Relaxed point defects in SrGaSbO (Pnma)

Each is one defect in a periodic cell, named by the atoms that it adds and removes. Nearby atoms may have rearranged, and its site needn't be the most stable one. Unless it was free, the lattice is the bulk crystal's, which may come from another functional.

Sr in place of one Sb atom (Ga16O16Sb15Sr17, charge +1), loosely relaxed in r2SCAN+rVV10:
64
Lattice="0 8.4959 -6.6437 0 -8.4959 -6.6437 -13.9755 0 0" pbc="T T T"
Ga -4.453 -0.903 -12.315
Sb -11.616 1.254 -12.155
Sr -0.645 -1.065 -11.299
Ga -11.324 -0.997 -10.765
Sb -4.841 1.24 -10.844
O -1.12 1.078 -10.273
O -1.12 -3.186 -10.228
O -12.831 -1.075 -9.653
Ga -2.662 1.125 -9.254
O -12.707 3.183 -9.264
Ga -10.855 3.182 -9.345
Ga -2.666 -3.205 -9.192
Sb -9.236 -1.133 -9.11
Sb -9.276 -5.307 -8.998
Sr -7.666 3.184 -8.71
Sr -13.214 -3.192 -8.601
Sr -13.354 0.978 -8.522
Sr -13.353 5.388 -8.524
Sr -6.431 -3.193 -7.983
Ga -9.85 5.245 -7.854
Ga -9.851 1.127 -7.849
Sr -5.6 0.832 -7.715
Sr -5.6 5.538 -7.715
Sb -2.328 -5.31 -7.559
Sb -2.465 -1.05 -7.598
Sb -2.246 3.186 -7.595
Ga -9.826 -3.155 -7.463
O -8.097 1.474 -7.068
O -5.79 3.185 -7.064
O -8.096 4.899 -7.073
O -6.052 -5.311 -6.924
O -6.006 -1.204 -6.716
O -6.008 7.574 -6.719
O -8.262 -7.518 -6.419
O -8.261 -3.098 -6.418
Ga -4.456 -5.311 -5.959
Ga -4.275 3.186 -5.881
Ga -4.45 -1.22 -5.67
Sr -8.155 -0.848 -5.678
Sb -11.552 1.041 -5.698
Sb -11.547 5.331 -5.697
Sr -8.157 7.22 -5.683
Sr -8.143 -5.309 -5.597
Sb -11.621 -3.372 -5.515
Sr -7.676 3.188 -5.364
Sr -0.647 -1.06 -4.655
Sr -0.344 -5.311 -4.594
Sr -0.622 3.187 -4.623
Sb -4.747 1.084 -4.296
Sb -4.747 5.29 -4.297
Sb -4.84 -3.363 -4.201
Ga -11.327 -1.126 -4.12
Ga -11.254 3.186 -4.129
O -1.119 -3.205 -3.629
O -1.119 1.062 -3.587
O -12.834 -1.053 -3.008
O -12.776 3.186 -3.035
Ga -2.661 -3.249 -2.611
Sb -9.24 -0.987 -2.464
Ga -2.665 1.082 -2.549
Sr -13.213 1.066 -1.96
Sr -6.432 1.068 -1.34
Sb -2.462 -1.072 -0.952
Ga -9.828 1.036 -0.818

Sr in place of one Sb atom (Ga16O16Sb15Sr17, charge +3), loosely relaxed in r2SCAN+rVV10:
64
Lattice="0 8.4959 -6.6437 0 -8.4959 -6.6437 -13.9755 0 0" pbc="T T T"
Sb -11.755 1.175 -12.244
Sr -7.439 -1.017 -11.898
Sr -0.727 -0.99 -11.335
Sb -4.658 1.053 -11.072
Ga -11.391 -0.923 -10.669
Ga -10.72 3.182 -10.578
O -1.139 -3.145 -10.369
O -1.084 1.215 -10.366
O -12.902 -0.993 -9.612
Ga -2.694 -3.146 -9.336
Ga -2.654 1.119 -9.332
Sb -9.271 -1.19 -9.041
O -11.938 3.184 -9.035
Sb -9.241 -5.307 -8.926
Sr -13.348 -3.162 -8.669
Sr -13.341 1.151 -8.657
Sr -13.34 5.218 -8.657
Sr -6.313 1.032 -8.072
Sr -6.308 5.338 -8.07
Sr -6.298 -3.203 -8.025
Sb -2.34 -5.31 -7.806
Sb -2.255 -1.029 -7.766
Sr -9.999 3.187 -7.665
Sb -2.278 3.186 -7.713
Ga -9.683 -7.353 -7.251
Ga -9.681 -3.266 -7.252
O -5.868 -1.044 -7.051
O -5.909 3.184 -7.085
O -5.869 7.417 -7.052
O -5.901 -5.312 -7.015
Ga -9.814 0.267 -7.03
Ga -9.809 6.104 -7.035
O -8.322 1.249 -6.522
O -8.32 5.121 -6.524
O -8.1 -7.472 -6.288
O -8.097 -3.149 -6.29
Ga -4.272 -1.04 -6.052
Ga -4.274 7.415 -6.051
Ga -4.323 -5.312 -6.02
Ga -4.327 3.184 -6.047
Sb -11.746 -3.294 -5.598
Sb -11.813 0.997 -5.573
Sb -11.807 5.371 -5.574
Sr -7.619 -5.31 -5.277
Sr -7.439 -1.106 -5.253
Sr -7.45 3.186 -5.21
Sr -0.659 -5.311 -4.955
Sr -0.73 -1.137 -4.688
Sr -0.78 3.186 -4.672
Sb -4.665 -3.175 -4.435
Sb -4.722 1.056 -4.438
Sb -4.716 5.318 -4.442
Ga -11.391 -1.202 -4.023
Ga -11.257 3.185 -4.005
O -1.085 -3.342 -3.721
O -1.137 1.02 -3.723
O -12.856 3.185 -3.079
O -12.903 -1.135 -2.967
Ga -2.657 -3.245 -2.69
Ga -2.694 1.02 -2.691
Sb -9.263 -0.932 -2.403
Sr -13.345 1.035 -2.023
Sr -6.302 1.076 -1.383
Sb -2.259 -1.097 -1.116

Sr in place of one Sb atom (Ga16O16Sb15Sr17, charge +5), loosely relaxed in r2SCAN+rVV10:
64
Lattice="0 8.4959 -6.6437 0 -8.4959 -6.6437 -13.9755 0 0" pbc="T T T"
Sb -11.708 0.978 -12.253
Sr -7.38 -0.892 -11.844
Sr -0.692 -1.024 -11.325
Sb -4.627 1.091 -11.07
Ga -11.344 -1.016 -10.519
O -1.145 -3.153 -10.375
O -1.078 1.135 -10.315
O -12.885 -1.041 -9.533
Ga -2.712 -3.141 -9.364
Ga -2.651 1.048 -9.27
O -11.932 3.185 -9.16
Sb -9.188 -1.222 -9.009
Sb -9.239 -5.307 -8.943
Sr -13.415 -3.222 -8.635
Sr -13.381 1.091 -8.601
Sr -13.384 5.279 -8.604
Sr -6.257 -3.198 -8.067
Sr -6.201 1.039 -8.023
Sr -6.207 5.337 -8.025
Sb -2.335 -5.314 -7.875
Sb -2.27 -1.079 -7.728
Sr -10.016 3.185 -7.677
Sb -2.252 3.186 -7.728
Ga -9.619 -7.325 -7.266
Ga -9.621 -3.298 -7.264
O -5.823 3.189 -7.072
O -5.859 -5.309 -7.05
O -5.873 -1.074 -7.025
Ga -9.746 0.277 -7.041
Ga -9.749 6.095 -7.036
O -5.874 7.448 -7.023
O -8.376 1.479 -6.771
O -8.377 4.894 -6.766
O -8.064 -7.403 -6.267
O -8.064 -3.215 -6.27
Ga -4.281 -5.308 -6.079
Ga -4.268 -1.062 -6.032
Ga -4.265 3.188 -6.028
Ga -4.267 7.436 -6.034
Sb -11.721 -3.107 -5.602
Sb -11.742 0.97 -5.562
Sb -11.749 5.397 -5.557
Sr -7.46 -5.308 -5.3
Sr -7.428 3.186 -5.253
Sr -7.38 -1.228 -5.205
Sr -1.254 -5.312 -4.813
Sr -0.692 -1.103 -4.684
Sr -0.794 3.184 -4.686
Sb -4.714 1.049 -4.459
Sb -4.711 5.326 -4.461
Sb -4.623 -3.211 -4.425
Ga -11.556 -5.313 -4.313
Ga -11.257 3.182 -4.006
Ga -11.343 -1.109 -3.875
O -1.08 -3.261 -3.674
O -1.146 1.024 -3.73
O -12.862 3.182 -3.108
O -12.886 -1.085 -2.891
Ga -2.714 1.011 -2.722
Ga -2.65 -3.171 -2.626
Sb -9.176 -0.912 -2.362
Sr -13.416 1.093 -1.989
Sr -6.258 1.075 -1.423
Sb -2.258 -1.046 -1.081

Sr in place of one Sb atom (Ga16O16Sb15Sr17, charge -1), relaxed in r2SCAN+rVV10:
64
Lattice="0 8.4959 -6.6437 0 -8.4959 -6.6437 -13.9755 0 0" pbc="T T T"
Sb -11.775 1.103 -12.39
Ga -4.46 -0.905 -12.309
Sr -0.605 -1.002 -11.328
Sb -4.787 1.232 -10.819
Ga -11.316 -0.937 -10.739
O -1.178 -3.136 -10.268
O -1.054 1.128 -10.25
Ga -10.597 3.188 -9.66
O -12.84 -0.995 -9.644
O -12.507 3.188 -9.455
Ga -2.704 -3.18 -9.198
Ga -2.604 1.138 -9.246
Sb -9.216 -0.912 -9.097
Sb -9.317 -5.305 -9.017
Sr -13.259 -3.139 -8.676
Sr -7.69 3.172 -8.731
Sr -13.195 1.081 -8.544
Sr -13.203 5.288 -8.536
Sr -6.52 -3.216 -7.941
Sr -5.645 0.817 -7.706
Ga -9.868 1.402 -7.686
Ga -9.862 4.972 -7.699
Sr -5.669 5.555 -7.71
Sb -2.385 -5.312 -7.572
Ga -9.864 -3.015 -7.596
Sb -2.459 -1.038 -7.586
Sb -2.18 3.184 -7.575
O -5.71 3.185 -7.088
O -8.022 4.906 -6.952
O -6.148 -5.309 -6.852
O -8.023 1.456 -6.939
O -6.017 -1.233 -6.695
O -6.028 7.601 -6.691
O -8.37 -7.572 -6.444
O -8.366 -3.04 -6.448
Ga -4.529 -5.312 -5.948
Ga -4.239 3.186 -5.882
Sr -8.605 -5.305 -5.683
Sb -11.768 -3.226 -5.749
Ga -4.453 -1.224 -5.665
Sr -8.196 -0.808 -5.673
Sr -8.211 7.186 -5.675
Sb -11.594 0.998 -5.588
Sb -11.586 5.369 -5.59
Sr -7.587 3.187 -5.321
Sr -0.233 -5.309 -4.658
Sr -0.604 -1.127 -4.682
Sr -0.68 3.185 -4.587
Sb -4.777 1.082 -4.285
Sb -4.779 5.285 -4.286
Sb -4.79 -3.359 -4.177
Ga -11.316 -1.19 -4.092
Ga -11.322 3.185 -4.095
O -1.06 -3.255 -3.602
O -1.178 1.009 -3.624
O -12.839 -1.135 -2.996
O -12.861 3.185 -3
Ga -2.612 -3.267 -2.6
Ga -2.704 1.053 -2.553
Sb -9.214 -1.198 -2.454
Sr -13.259 1.012 -2.032
Sr -6.522 1.093 -1.293
Ga -9.868 0.903 -0.951
Sb -2.469 -1.091 -0.944

Sr in place of one Sb atom (Ga16O16Sb15Sr17, charge +2, atomic moments summing to 0.5 μB), relaxed in r2SCAN+rVV10:
64
Lattice="0 8.4959 -6.6437 0 -8.4959 -6.6437 -13.9755 0 0" pbc="T T T"
Sb -11.749 1.19 -12.288
Sr -7.525 -0.97 -11.88
Sr -0.684 -0.991 -11.37
Sb -4.702 1.056 -11.053
Ga -11.331 -0.894 -10.681
Ga -10.759 3.23 -10.621
O -1.137 -3.128 -10.367
O -1.074 1.205 -10.384
O -12.88 -0.99 -9.662
Ga -2.641 1.117 -9.352
Ga -2.684 -3.142 -9.326
O -12.024 3.163 -9.127
Sb -9.255 -5.28 -8.952
Sb -9.282 -1.034 -8.983
Sr -13.329 -3.125 -8.661
Sr -13.319 1.12 -8.648
Sr -13.316 5.21 -8.635
Sr -6.329 -3.199 -8.058
Sr -6.317 5.308 -8.06
Sr -6.374 1.029 -8.019
Sb -2.326 -5.305 -7.774
Sb -2.26 -1.023 -7.757
Sr -10.014 3.015 -7.686
Sb -2.248 3.17 -7.711
Ga -9.694 -7.339 -7.311
Ga -9.668 -3.168 -7.319
O -5.836 3.184 -7.081
Ga -9.822 6.011 -7.116
O -5.898 -5.319 -7.041
O -5.872 -1.062 -7.018
O -5.923 7.401 -7.022
O -8.384 4.938 -6.697
Ga -9.655 0.142 -6.624
O -8.356 1.519 -6.615
O -8.114 -7.463 -6.322
O -8.085 -3.199 -6.328
Ga -4.331 -5.33 -6.032
Ga -4.267 -1.048 -6.037
Ga -4.281 3.174 -6.034
Ga -4.316 7.413 -6.035
Sb -11.744 -3.236 -5.637
Sb -11.887 1.058 -5.564
Sb -11.789 5.374 -5.576
Sr -7.649 -5.328 -5.305
Sr -7.439 3.217 -5.213
Sr -7.365 -1.291 -5.147
Sr -0.565 -5.308 -4.945
Sr -0.722 -1.129 -4.674
Sr -0.753 3.192 -4.659
Sb -4.644 -3.215 -4.42
Sb -4.702 1.054 -4.425
Sb -4.702 5.309 -4.432
Ga -11.427 -1.136 -4.039
Ga -11.296 3.183 -4.005
O -1.067 -3.344 -3.717
O -1.139 1.029 -3.701
O -12.872 3.228 -3.027
O -12.922 -1.148 -2.935
Ga -2.632 -3.259 -2.682
Ga -2.691 1.033 -2.67
Sb -9.291 -0.912 -2.418
Sr -13.318 1.044 -2.031
Sr -6.328 1.061 -1.4
Sb -2.297 -1.099 -1.107

Sr in place of one Sb atom (Ga16O16Sb15Sr17, charge +4, atomic moments summing to 0.4 μB), loosely relaxed in r2SCAN+rVV10:
64
Lattice="0 8.4959 -6.6437 0 -8.4959 -6.6437 -13.9755 0 0" pbc="T T T"
Sb -11.737 1.072 -12.246
Sr -7.41 -0.949 -11.869
Sr -0.733 -1.01 -11.324
Sb -4.654 1.064 -11.071
Ga -11.079 3.183 -10.77
Ga -11.381 -0.985 -10.595
O -1.154 -3.153 -10.365
O -1.081 1.187 -10.351
O -12.908 -1.02 -9.572
Ga -2.71 -3.141 -9.335
Ga -2.656 1.106 -9.319
O -11.956 3.185 -9.1
Sb -9.234 -1.193 -9.027
Sb -9.244 -5.309 -8.927
Sr -13.397 -3.194 -8.649
Sr -13.371 1.121 -8.624
Sr -13.371 5.249 -8.625
Sr -6.271 -3.203 -8.031
Sr -6.236 1.037 -8.045
Sr -6.238 5.336 -8.044
Sb -2.352 -5.309 -7.821
Sr -9.942 3.184 -7.754
Sb -2.254 -1.039 -7.75
Sb -2.245 3.187 -7.715
Ga -9.649 -7.349 -7.262
Ga -9.652 -3.269 -7.265
O -5.858 3.186 -7.071
O -5.883 -5.31 -7.011
O -5.872 -1.057 -7.029
Ga -9.787 0.285 -7.036
Ga -9.786 6.085 -7.036
O -5.872 7.431 -7.029
O -8.355 1.399 -6.675
O -8.357 4.967 -6.678
O -8.082 -7.44 -6.277
O -8.084 -3.178 -6.28
Ga -4.301 -5.31 -6.025
Ga -4.268 -1.044 -6.037
Ga -4.286 3.185 -6.034
Ga -4.269 7.419 -6.037
Sb -11.735 -3.202 -5.598
Sb -11.785 0.995 -5.569
Sb -11.783 5.374 -5.569
Sr -7.562 -5.308 -5.283
Sr -7.413 -1.172 -5.228
Sr -7.442 3.185 -5.225
Sr -0.793 -5.31 -4.921
Sr -0.732 -1.117 -4.679
Sr -0.797 3.184 -4.673
Sb -4.656 -3.186 -4.43
Sb -4.722 1.059 -4.439
Sb -4.716 5.317 -4.444
Ga -11.379 -1.141 -3.953
Ga -11.261 3.184 -4.002
O -1.083 -3.313 -3.707
O -1.155 1.024 -3.718
O -12.865 3.184 -3.089
O -12.905 -1.106 -2.929
Ga -2.659 -3.232 -2.676
Ga -2.712 1.015 -2.69
Sb -9.24 -0.929 -2.383
Sr -13.397 1.066 -2.004
Sr -6.27 1.079 -1.388
Sb -2.259 -1.089 -1.105

Sr in place of one Ga atom (Ga15O16Sb16Sr17, charge -1), loosely relaxed in r2SCAN+rVV10:
64
Lattice="0 8.4959 -6.6437 0 -8.4959 -6.6437 -13.9755 0 0" pbc="T T T"
Sb -11.663 1.062 -12.237
Sr -7.63 -1.066 -12.052
Sr -0.511 -1.03 -11.37
Sb -4.753 1.064 -11.054
Ga -11.208 -1.081 -10.662
Ga -11.205 3.205 -10.662
O -1.145 1.063 -10.369
O -1.121 -3.075 -10.309
O -12.745 -0.982 -9.576
O -12.741 3.107 -9.575
Ga -2.716 1.063 -9.351
Ga -2.677 -3.123 -9.281
Sb -9.028 -1.355 -9.203
Sb -9.024 3.483 -9.203
Sb -9.346 -5.34 -8.943
Sr -13.361 -3.075 -8.552
Sr -13.488 1.062 -8.552
Sr -13.362 5.197 -8.552
Sr -6.34 -3.157 -8.062
Sr -6.339 5.285 -8.062
Sr -6.374 1.064 -7.989
Sb -2.274 -5.264 -7.663
Sb -2.273 -1.023 -7.687
Sb -2.272 3.146 -7.684
Ga -9.702 -7.432 -7.372
Ga -9.663 -3.182 -7.371
Sr -9.913 1.069 -7.411
Ga -9.663 5.311 -7.37
O -5.843 -5.303 -7.083
O -5.843 7.43 -7.082
O -5.82 -1.066 -7.007
O -5.821 3.195 -7.006
O -8.11 -7.433 -6.379
O -8.098 -3.155 -6.355
O -8.097 5.284 -6.355
O -8.027 1.066 -6.209
Ga -4.323 -5.291 -5.994
Ga -4.284 -1.046 -5.958
Ga -4.284 3.174 -5.958
Ga -4.323 7.417 -5.994
Sb -11.737 -3.159 -5.623
Sb -11.736 5.28 -5.622
Sr -7.63 -5.302 -5.411
Sb -12.188 1.061 -5.372
Sr -7.569 -1.069 -5.259
Sr -7.567 3.201 -5.257
Sr -0.509 -5.34 -4.727
Sr -0.759 -1.078 -4.556
Sr -0.757 3.202 -4.558
Sb -4.693 -3.175 -4.384
Sb -4.692 5.302 -4.383
Sb -4.695 1.066 -4.346
Ga -11.444 -1.072 -3.948
Ga -11.444 3.193 -3.949
O -1.123 -3.299 -3.664
O -1.187 1.062 -3.565
O -12.95 -1.179 -2.836
O -12.949 3.301 -2.835
Ga -2.679 -3.249 -2.636
Ga -2.723 1.063 -2.532
Sb -9.345 -1.029 -2.297
Sr -13.286 1.061 -1.98
Sr -6.368 1.063 -1.424
Sb -2.274 -1.105 -1.02

Ga in place of one O atom (Ga17O15Sb16Sr16, charge +1), relaxed in r2SCAN+rVV10:
64
Lattice="0 8.4959 -6.6437 0 -8.4959 -6.6437 -13.9755 0 0" pbc="T T T"
Sb -11.713 1.062 -12.276
Sr -7.439 -1.218 -11.876
Sr -0.678 -1.07 -11.341
Sb -4.688 1.065 -11.058
Ga -9.3 1.063 -10.83
Ga -11.364 -1.144 -10.651
Ga -11.36 3.269 -10.649
O -1.11 -3.214 -10.372
O -1.131 1.063 -10.348
O -12.894 -1.077 -9.61
O -12.89 3.2 -9.608
Ga -2.662 -3.196 -9.339
Ga -2.677 1.065 -9.305
Sb -9.204 -5.382 -8.915
Sb -9.296 -1.153 -8.922
Sb -9.292 3.28 -8.918
Sr -13.356 -3.21 -8.617
Sr -13.353 1.061 -8.619
Sr -13.358 5.331 -8.616
Sr -6.315 -3.198 -8.062
Sr -6.361 1.065 -8.079
Sr -6.315 5.329 -8.063
Sb -2.26 -5.323 -7.748
Sb -2.278 -1.078 -7.739
Sb -2.276 3.202 -7.734
Ga -9.679 1.063 -7.367
Ga -9.656 -3.3 -7.313
Ga -9.654 5.43 -7.311
Ga -9.347 -7.434 -7.091
O -5.877 -1.058 -7.07
O -5.879 3.189 -7.069
O -5.854 -5.356 -7.047
O -5.855 7.49 -7.049
O -8.11 1.065 -6.361
O -8.073 -3.174 -6.329
O -8.07 5.309 -6.326
Ga -4.272 -5.329 -6.027
Ga -4.318 -1.063 -6.045
Ga -4.32 3.193 -6.044
Ga -4.273 7.46 -6.028
Sb -11.701 -3.166 -5.63
Sb -11.676 1.06 -5.625
Sb -11.699 5.286 -5.626
Sr -7.626 -1.037 -5.328
Sr -7.628 3.169 -5.329
Sr -7.444 -5.145 -5.237
Sr -0.671 -5.303 -4.7
Sr -0.598 -1.053 -4.743
Sr -0.596 3.172 -4.742
Sb -4.675 1.064 -4.454
Sb -4.686 -3.179 -4.435
Sb -4.681 5.314 -4.437
Ga -11.25 -1.052 -3.999
Ga -11.25 3.17 -3.996
O -1.111 -3.164 -3.729
O -1.084 1.06 -3.726
O -12.825 -1.066 -3
O -12.824 3.186 -2.997
Ga -2.663 -3.179 -2.697
Ga -2.648 1.061 -2.715
Sb -9.202 -0.985 -2.275
Sr -13.295 1.059 -2.003
Sr -6.253 1.067 -1.518
Sb -2.262 -1.054 -1.103

Ga in place of one O atom (Ga17O15Sb16Sr16, charge +3), relaxed in r2SCAN+rVV10:
64
Lattice="0 8.4959 -6.6437 0 -8.4959 -6.6437 -13.9755 0 0" pbc="T T T"
Sb -11.929 1.062 -12.255
Sr -7.435 -1.365 -11.863
Sr -0.79 -1.094 -11.298
Ga -9.384 1.06 -11.037
Sb -4.738 1.061 -11.036
Ga -11.417 -1.161 -10.696
Ga -11.417 3.284 -10.694
O -1.142 -3.247 -10.329
O -1.151 1.061 -10.327
O -12.917 -1.094 -9.634
O -12.918 3.217 -9.633
Ga -2.694 -3.21 -9.298
Ga -2.704 1.061 -9.289
Sb -9.298 -1.017 -9.019
Sb -9.297 3.14 -9.02
Sb -9.17 -5.384 -8.812
Sr -13.406 -3.212 -8.58
Sr -13.376 1.061 -8.621
Sr -13.406 5.335 -8.581
Sr -6.33 1.062 -8.081
Sr -6.22 -3.158 -8.035
Sr -6.221 5.281 -8.035
Sb -2.318 -5.33 -7.72
Sb -2.266 -1.077 -7.732
Sb -2.263 3.197 -7.73
Ga -9.842 -7.433 -7.25
Ga -9.639 -3.246 -7.311
Ga -9.687 1.062 -7.316
Ga -9.639 5.37 -7.311
O -5.901 -5.345 -7.001
O -5.843 -1.028 -7.049
O -5.844 3.151 -7.047
O -5.901 7.47 -7.004
O -8.062 -3.047 -6.372
O -8.108 1.061 -6.358
O -8.063 5.173 -6.371
Ga -4.305 -5.331 -5.977
Ga -4.279 -1.051 -6.034
Ga -4.279 3.174 -6.033
Ga -4.306 7.456 -5.981
Sb -11.649 -3.071 -5.59
Sb -11.675 1.065 -5.577
Sb -11.648 5.194 -5.59
Sr -7.538 -0.984 -5.281
Sr -7.54 3.108 -5.281
Sr -7.438 -5.006 -5.221
Sr -0.789 -5.279 -4.655
Sr -0.631 -1.046 -4.724
Sr -0.629 3.168 -4.722
Sb -4.672 1.062 -4.455
Sb -4.691 -3.16 -4.424
Sb -4.686 5.288 -4.424
Ga -11.268 -0.986 -3.915
Ga -11.268 3.111 -3.912
O -1.143 -3.128 -3.686
O -1.134 1.061 -3.716
O -12.837 -1.047 -2.941
O -12.837 3.171 -2.937
Ga -2.694 -3.164 -2.654
Ga -2.693 1.061 -2.699
Sb -9.173 -0.987 -2.168
Sr -13.444 1.061 -1.96
Sr -6.097 1.063 -1.472
Sb -2.317 -1.043 -1.076

Ga in place of one O atom (Ga17O15Sb16Sr16, charge -1), loosely relaxed in r2SCAN+rVV10:
64
Lattice="0 8.4959 -6.6437 0 -8.4959 -6.6437 -13.9755 0 0" pbc="T T T"
Sr -7.553 -1.103 -11.724
Ga -9.786 1.059 -11.471
Sr -0.557 -1.025 -11.391
Sb -4.688 1.068 -10.987
Ga -11.117 -0.968 -10.733
Ga -11.118 3.087 -10.734
O -1.076 -3.137 -10.338
O -1.104 1.061 -10.314
O -12.709 -0.984 -9.716
O -12.709 3.104 -9.716
Ga -2.638 -3.147 -9.32
Ga -2.646 1.062 -9.279
Sb -9.243 -5.325 -8.89
Sb -9.205 -1.195 -8.751
Sb -9.203 3.322 -8.753
Sr -13.18 -3.129 -8.709
Sr -13.173 5.25 -8.713
Sr -13.243 1.06 -8.647
Sr -6.333 1.065 -7.974
Sr -6.345 -3.248 -7.941
Sr -6.347 5.38 -7.941
Sb -2.304 -5.299 -7.75
Sb -2.255 -1.059 -7.697
Sb -2.257 3.185 -7.7
Ga -9.819 -7.435 -7.341
Ga -9.581 1.065 -7.328
Ga -9.575 -3.253 -7.194
Ga -9.576 5.382 -7.197
O -5.949 -5.46 -6.956
O -5.853 -1.093 -7.007
O -5.856 3.224 -7.007
O -5.948 7.593 -6.955
O -8.044 1.066 -6.242
Sb -12.244 -7.434 -6.056
O -8.018 -3.272 -6.137
O -8.021 5.403 -6.138
Ga -4.328 -5.367 -6.005
Ga -4.307 -1.08 -5.97
Ga -4.308 3.207 -5.972
Ga -4.327 7.499 -6.004
Sb -11.675 -3.28 -5.633
Sb -11.619 1.063 -5.615
Sb -11.675 5.401 -5.633
Sr -7.644 -1.07 -5.288
Sr -7.647 3.201 -5.288
Sr -7.557 -5.267 -5.085
Sr -0.638 -1.125 -4.752
Sr -0.636 3.247 -4.753
Sr -0.559 -5.348 -4.746
Sb -4.689 -3.217 -4.382
Sb -4.711 1.064 -4.394
Sb -4.692 5.344 -4.386
Ga -11.227 -1.143 -4.09
Ga -11.227 3.267 -4.087
O -1.153 1.062 -3.831
O -1.073 -3.235 -3.691
O -12.831 -1.142 -3.124
O -12.831 3.267 -3.121
Ga -2.636 -3.223 -2.675
Ga -2.652 1.063 -2.713
Sb -9.238 -1.044 -2.253
Sr -13.229 1.061 -2.306
Sr -6.47 1.065 -1.524
Sb -2.303 -1.071 -1.106

Ga in place of one O atom (Ga17O15Sb16Sr16, charge -3), loosely relaxed in r2SCAN+rVV10:
64
Lattice="0 8.4959 -6.6437 0 -8.4959 -6.6437 -13.9755 0 0" pbc="T T T"
Sr -7.557 -1.094 -11.683
Sr -0.655 -1.007 -11.372
Ga -11.318 -0.68 -10.999
Sb -4.677 1.069 -10.973
Ga -11.315 2.799 -10.987
Ga -9.507 1.061 -10.9
O -1.094 -3.131 -10.296
O -1.157 1.059 -10.248
O -12.769 -0.933 -9.774
O -12.773 3.05 -9.769
Ga -2.658 -3.146 -9.281
Ga -2.69 1.06 -9.212
Sb -9.274 -5.401 -8.866
Sr -13.085 -3.059 -8.762
Sr -13.089 5.177 -8.761
Sb -9.196 -1.209 -8.733
Sb -9.193 3.339 -8.737
Sr -13.25 1.057 -8.633
Sr -6.457 1.066 -7.995
Sr -6.394 -3.232 -7.91
Sr -6.4 5.363 -7.911
Sb -2.301 -5.269 -7.715
Sb -2.287 -1.061 -7.653
Sb -2.285 3.182 -7.652
Ga -9.574 1.066 -7.321
Ga -9.614 -3.291 -7.226
Ga -9.615 5.415 -7.223
Ga -9.883 -7.439 -6.955
O -5.968 -5.468 -6.952
O -5.87 -1.071 -6.957
O -5.873 3.203 -6.958
O -5.97 7.595 -6.949
Sb -12.542 -7.435 -6.181
O -8.064 1.068 -6.17
O -8.071 -3.305 -6.126
O -8.073 5.43 -6.121
Ga -4.345 -5.367 -6.008
Ga -4.347 7.498 -6.006
Ga -4.334 -1.066 -5.914
Ga -4.335 3.199 -5.918
Sb -11.725 -3.344 -5.666
Sb -11.728 5.458 -5.667
Sb -11.624 1.06 -5.639
Sr -7.727 -1.095 -5.292
Sr -7.721 3.225 -5.284
Sr -7.554 -5.274 -5.038
Sr -0.657 -5.372 -4.726
Sr -0.646 -1.143 -4.715
Sr -0.648 3.261 -4.714
Sb -4.715 -3.23 -4.356
Sb -4.71 5.36 -4.354
Sb -4.665 1.069 -4.314
Ga -11.189 -1.223 -4.145
Ga -11.19 3.34 -4.145
O -1.067 1.058 -3.758
O -1.094 -3.245 -3.653
O -12.799 -1.224 -3.176
O -12.8 3.341 -3.176
Ga -2.66 -3.231 -2.641
Ga -2.561 1.061 -2.633
Sr -12.915 1.058 -2.508
Sb -9.266 -0.976 -2.223
Sr -6.57 1.064 -1.502
Sb -2.308 -1.109 -1.074

Ga in place of one O atom (Ga17O15Sb16Sr16, charge +2, atomic moments summing to 0.5 μB), relaxed in r2SCAN+rVV10:
64
Lattice="0 8.4959 -6.6437 0 -8.4959 -6.6437 -13.9755 0 0" pbc="T T T"
Sb -11.815 1.065 -12.282
Sr -7.42 -1.295 -11.869
Sr -0.724 -1.079 -11.328
Sb -4.704 1.063 -11.052
Ga -9.333 1.063 -10.97
Ga -11.38 -1.147 -10.676
Ga -11.38 3.275 -10.674
O -1.116 -3.226 -10.358
O -1.136 1.063 -10.343
O -12.897 -1.079 -9.628
O -12.897 3.204 -9.626
Ga -2.667 -3.202 -9.324
Ga -2.683 1.064 -9.302
Sb -9.279 -1.093 -8.978
Sb -9.282 3.218 -8.973
Sb -9.175 -5.371 -8.877
Sr -13.37 -3.209 -8.61
Sr -13.362 1.063 -8.623
Sr -13.371 5.334 -8.609
Sr -6.261 -3.183 -8.052
Sr -6.321 1.064 -8.083
Sr -6.261 5.311 -8.051
Sb -2.28 -5.326 -7.741
Sb -2.264 -1.076 -7.743
Sb -2.26 3.197 -7.738
Ga -9.662 1.062 -7.355
Ga -9.638 -3.261 -7.315
Ga -9.637 5.389 -7.315
Ga -9.598 -7.434 -7.194
O -5.848 -1.048 -7.066
O -5.848 3.176 -7.065
O -5.869 -5.358 -7.028
O -5.868 7.488 -7.031
O -8.089 1.064 -6.371
O -8.059 -3.114 -6.347
O -8.059 5.245 -6.346
Ga -4.277 -5.336 -6.011
Ga -4.287 -1.061 -6.045
Ga -4.286 3.188 -6.044
Ga -4.277 7.465 -6.014
Sb -11.674 -3.124 -5.616
Sb -11.66 1.061 -5.613
Sb -11.667 5.247 -5.612
Sr -7.566 -1.009 -5.313
Sr -7.568 3.138 -5.313
Sr -7.425 -5.072 -5.227
Sr -0.721 -5.292 -4.686
Sr -0.608 -1.05 -4.74
Sr -0.605 3.174 -4.739
Sb -4.66 1.063 -4.462
Sb -4.675 -3.174 -4.435
Sb -4.675 5.305 -4.436
Ga -11.253 -1.02 -3.969
Ga -11.251 3.142 -3.966
O -1.117 -3.147 -3.715
O -1.1 1.062 -3.731
O -12.824 -1.056 -2.981
O -12.822 3.18 -2.978
Ga -2.667 -3.171 -2.68
Ga -2.659 1.063 -2.712
Sb -9.177 -1 -2.236
Sr -13.36 1.062 -1.992
Sr -6.204 1.065 -1.505
Sb -2.28 -1.046 -1.101
